Relaxed point defects in LaRhO3 (Pnma)

Each is one defect in a periodic cell, named by the atoms that it adds and removes. Nearby atoms may have rearranged, and its site needn't be the most stable one. Unless it was free, the lattice is the bulk crystal's, which may come from another functional.

One interstitial H atom (HLa16O48Rh16, charge +1), loosely relaxed in r2SCAN:
81
Lattice="0 0 11.0331 -5.7495 -7.9039 5.5165 5.7495 -7.9039 5.5165" pbc="T T T"
Rh -2.885 -3.964 2.786
Rh 2.866 -3.948 2.764
La -0.368 -1.991 2.882
O 1.15 -3.557 3.845
O -1.729 -3.578 4.469
O -0.045 -5.934 4.982
Rh 0.015 -7.912 5.527
Rh 0.017 -3.957 5.527
Rh -0.01 -0.014 5.532
La -2.374 -5.934 5.637
La 3.184 -5.935 5.638
O 0.134 -1.985 6.055
O -4.074 -7.466 6.566
O 1.728 -7.51 6.609
O 1.728 -4.359 6.611
O -1.138 -7.51 7.216
O 4.578 -7.516 7.19
O -1.138 -4.358 7.216
O -2.762 -9.875 7.73
O 3.008 -9.894 7.76
La 0.38 -5.936 8.22
Rh -2.897 -7.892 8.26
Rh 2.875 -7.918 8.288
La -0.382 -9.865 8.355
La -0.38 -2.003 8.356
O -3.045 -5.933 8.815
O 2.77 -5.934 8.816
O 1.107 -11.455 9.34
O -4.619 -8.284 9.345
O 1.137 -8.3 9.364
O 1.136 -3.573 9.364
O -1.77 -11.45 9.977
O -1.751 -8.284 9.954
O 4.019 -8.312 9.973
O -1.752 -3.587 9.958
O -0.123 -5.934 10.513
O 0.039 -13.838 10.606
La 2.504 -9.884 10.94
Rh -0.04 -11.777 11.034
La -3.239 -9.859 10.965
Rh -0.019 -7.906 11.041
Rh -0.018 -3.963 11.043
Rh -0.046 -0.096 11.034
H 0.854 -13.863 11.15
La -2.506 -5.935 11.124
La 3.207 -5.936 11.137
O 0.11 -9.858 11.597
O 0.112 -2.012 11.6
O 1.684 -12.297 12.083
O -4.034 -7.499 12.129
O 1.713 -7.519 12.116
O 1.713 -4.35 12.118
O -1.168 -12.254 12.708
O -1.165 -7.501 12.737
O 4.592 -7.523 12.727
O -1.164 -4.366 12.737
O 2.989 -9.896 13.245
O -2.742 -9.88 13.274
La 0.379 -5.935 13.694
La 0.307 -13.838 13.792
Rh -2.873 -11.855 13.805
Rh 2.853 -11.877 13.777
Rh -2.886 -7.906 13.819
Rh 2.866 -7.921 13.796
La -0.37 -9.873 13.912
O 2.791 -5.935 14.348
O -3.041 -5.935 14.386
O 1.13 -11.486 14.861
O -4.638 -8.329 14.863
O 1.148 -8.311 14.876
O -1.73 -11.461 15.49
O -1.73 -8.29 15.503
O 3.98 -8.334 15.488
O -0.156 -13.838 16.077
La -3.244 -9.887 16.456
La 2.51 -9.912 16.484
Rh -0.009 -11.854 16.564
O 0.132 -9.883 17.089
O 1.716 -12.273 17.645
O -1.158 -12.248 18.242
La 0.371 -13.838 19.142

One interstitial H atom (HLa16O48Rh16, charge -1), loosely relaxed in r2SCAN:
81
Lattice="0 0 11.0331 -5.7495 -7.9039 5.5165 5.7495 -7.9039 5.5165" pbc="T T T"
La -0.365 -1.946 2.78
O 1.129 -3.542 3.801
O -1.721 -3.558 4.412
O -0.109 -5.917 4.955
Rh 0.009 -7.884 5.505
Rh -0.014 -3.948 5.5
La -2.5 -5.96 5.606
La 3.205 -5.915 5.609
O 0.058 -1.964 6.043
O -4.174 -7.443 6.36
O 1.699 -7.476 6.604
O 1.72 -4.312 6.58
O 4.574 -7.502 7.146
O -1.101 -7.503 7.195
O -1.144 -4.345 7.193
O -2.707 -9.872 7.703
O 2.996 -9.871 7.731
Rh -2.906 -7.875 8.177
La 0.341 -5.922 8.217
Rh -2.86 -11.832 8.264
Rh 2.861 -7.894 8.27
La -0.35 -9.871 8.351
La -0.4 -1.971 8.362
O -2.982 -5.91 8.814
O 2.714 -5.913 8.793
O 1.159 -11.437 9.349
O -4.626 -8.297 9.3
O 1.139 -3.546 9.33
O 1.163 -8.295 9.399
H -1.843 -7.956 9.459
O 4.04 -8.295 9.918
O -1.721 -11.403 9.958
O -1.745 -3.591 9.964
O -1.501 -8.473 10.326
O -0.229 -13.774 10.413
O -0.109 -5.961 10.557
La -3.331 -9.902 10.923
La 2.587 -9.878 10.948
Rh 0.01 -11.834 11.038
Rh 0.004 -3.947 11.017
La -2.496 -5.92 11.131
La 3.274 -5.864 11.087
Rh 0.148 -7.922 11.202
O 0.08 -1.94 11.484
O 0.301 -9.9 11.697
O -3.985 -7.528 12.047
O 1.737 -12.282 12.092
O 1.862 -7.381 12.119
O 1.752 -4.287 12.077
O -1.145 -12.261 12.717
O 4.612 -7.485 12.708
O -1.145 -4.332 12.704
O -1.086 -7.483 12.81
O -2.739 -9.868 13.222
O 3.012 -9.862 13.249
La 0.405 -13.88 13.638
La 0.413 -5.888 13.691
Rh 2.867 -11.857 13.778
Rh -2.872 -11.836 13.785
Rh -2.868 -7.894 13.773
Rh 2.882 -7.878 13.785
La -0.375 -9.865 13.927
O -3.017 -5.92 14.317
O 2.764 -5.905 14.344
O -4.648 -8.267 14.76
O 1.15 -8.284 14.84
O 1.153 -11.446 14.857
O 3.924 -8.351 15.445
O -1.743 -11.424 15.481
O -1.754 -8.267 15.493
O -0.114 -13.815 15.964
La 2.502 -9.885 16.447
Rh 5.667 -7.853 16.414
Rh -0.003 -15.792 16.516
Rh 0.002 -11.846 16.531
La -3.284 -9.812 16.463
O 0.139 -9.868 17.073
O 1.727 -12.258 17.607
O -1.128 -12.225 18.236
La 0.364 -13.838 19.185
Rh 2.872 -11.851 19.298

One interstitial H atom (HLa16O48Rh16, atomic moments summing to 1 μB), loosely relaxed in r2SCAN:
81
Lattice="0 0 11.0331 -5.7495 -7.9039 5.5165 5.7495 -7.9039 5.5165" pbc="T T T"
La -0.389 -1.972 2.803
O 1.139 -3.542 3.817
O -1.735 -3.563 4.442
O -0.118 -5.917 4.976
Rh -0.003 -7.886 5.519
Rh -0.006 -3.945 5.506
La -2.506 -5.937 5.602
La 3.23 -5.928 5.604
O 0.111 -1.972 6.055
O -4.114 -7.46 6.435
O 1.714 -7.485 6.598
O 1.744 -4.305 6.558
O -1.144 -7.519 7.214
O 4.594 -7.513 7.175
O -1.145 -4.345 7.202
O -2.706 -9.908 7.694
O 2.966 -9.873 7.733
Rh -2.983 -7.941 8.168
La 0.4 -5.891 8.16
Rh 2.867 -11.849 8.282
La -0.31 -9.902 8.305
Rh 2.869 -7.899 8.275
Rh -2.885 -3.978 8.28
La -0.391 -1.975 8.367
O -2.988 -5.966 8.827
O 2.751 -5.914 8.795
O -4.646 -8.349 9.34
O 1.139 -3.561 9.324
O 1.154 -11.451 9.357
O 1.155 -8.288 9.371
H -1.488 -7.518 9.387
O -1.706 -11.377 9.937
O -1.567 -8.253 10.032
O 4.015 -8.306 9.951
O -1.75 -3.586 9.976
O -0.189 -13.801 10.452
O -0.127 -5.949 10.499
La -3.292 -9.879 10.922
Rh 0.001 -11.842 11.036
La 2.542 -9.883 10.962
Rh 5.735 -7.904 11.023
Rh 0.002 -3.956 11.017
Rh 0.097 -7.901 11.127
La 3.249 -5.907 11.104
La -2.523 -5.861 11.18
O 0.111 -1.961 11.522
O 0.199 -9.885 11.635
O 1.725 -12.275 12.106
O -3.994 -7.523 12.055
O 1.803 -7.455 12.128
O 1.736 -4.333 12.088
O -1.145 -12.255 12.713
O -1.127 -7.469 12.748
O 4.604 -7.509 12.724
O -1.142 -4.327 12.719
O -2.735 -9.867 13.219
O 2.997 -9.889 13.27
La 0.374 -13.853 13.677
La 0.393 -5.909 13.706
Rh -2.866 -11.838 13.774
Rh -2.874 -7.896 13.774
Rh 2.875 -7.899 13.796
La -0.368 -9.867 13.907
O -3.024 -5.922 14.317
O 2.762 -5.923 14.34
O -4.631 -8.287 14.8
O 1.141 -11.472 14.858
O 1.14 -8.282 14.853
O -1.739 -11.446 15.468
O -1.742 -8.279 15.48
O 3.965 -8.329 15.465
O -0.132 -13.831 15.993
La 2.502 -9.872 16.444
La -3.265 -9.848 16.437
Rh -0.012 -11.857 16.532
Rh 5.705 -7.881 16.475
O 0.132 -9.874 17.047
O 1.7 -12.235 17.636
O -1.141 -12.242 18.232
La 0.35 -13.849 19.208
Rh -2.869 -11.848 19.298

One O vacancy (La16O47Rh16), relaxed in r2SCAN:
79
Lattice="0 0 -11.0331 5.7495 7.9039 5.5165 5.7495 -7.9039 -5.5165" pbc="T T T"
La 6.07 -5.928 -13.919
O 6.887 -3.674 -12.723
O 4.017 -3.556 -12.101
O 5.614 -5.928 -11.577
La 2.521 -1.961 -11.071
La 8.27 -2.022 -11.137
Rh 5.741 -7.892 -11.032
Rh 5.741 -3.964 -11.032
O 5.886 -1.981 -10.501
O 7.471 -4.352 -9.961
O 1.721 0.437 -9.963
O 7.475 0.377 -9.957
O 10.326 0.399 -9.362
O 4.593 -4.325 -9.339
O 4.614 0.422 -9.343
O 8.777 -1.977 -8.822
O 2.981 -1.946 -8.738
La 6.091 -5.928 -8.355
La 6.125 1.976 -8.351
Rh 2.878 -3.931 -8.263
Rh 8.618 -3.948 -8.274
Rh 8.618 -0.008 -8.27
Rh 2.875 0.184 -8.251
Rh 2.875 3.768 -8.251
La 5.377 -1.945 -8.186
O 8.5 1.976 -7.729
O 6.896 -3.542 -7.195
O 6.903 -0.395 -7.181
O 1.138 -0.278 -7.206
O 6.903 4.347 -7.181
O 4.034 -3.52 -6.589
O 9.766 -0.396 -6.584
O 4.011 -0.281 -6.575
O 4.011 4.233 -6.575
O 5.568 -5.928 -6.057
O 5.619 1.976 -6.032
La 8.271 -1.991 -5.555
La 2.52 -1.93 -5.621
Rh 5.741 -3.955 -5.517
Rh 5.75 0.008 -5.5
Rh 5.75 3.944 -5.5
La 3.237 1.976 -5.425
La 8.979 1.976 -5.419
O 5.88 -1.978 -4.971
O 5.88 5.929 -4.971
O 7.471 -4.389 -4.447
O 1.721 0.4 -4.444
O 7.481 0.375 -4.428
O 7.481 3.577 -4.428
O 4.576 -4.351 -3.845
O 4.582 0.416 -3.837
O 10.343 0.373 -3.823
O 4.582 3.536 -3.837
O 3.028 -1.975 -3.305
O 8.731 -2.006 -3.221
La 6.12 1.976 -2.855
Rh 2.869 -3.944 -2.753
Rh 2.868 -0.004 -2.757
La 5.4 -2.005 -2.658
Rh 8.628 -0.021 -2.747
La 5.4 5.957 -2.658
O 2.712 1.976 -2.229
O 8.503 1.976 -2.245
O 1.147 -0.41 -1.678
O 6.903 -0.42 -1.67
O 6.903 4.371 -1.67
O 4.028 -0.398 -1.079
O 9.783 -0.432 -1.072
O 4.028 4.35 -1.079
O 5.663 1.976 -0.551
Rh 5.756 -0.002 -0.002
Rh 11.49 0.003 -0.001
Rh 5.756 3.954 -0.002
La 3.259 1.976 0.073
La 8.945 1.976 0.068
O 5.886 5.933 0.532
O 7.475 3.574 1.076
O 4.614 3.53 1.69
La 5.377 5.897 2.847
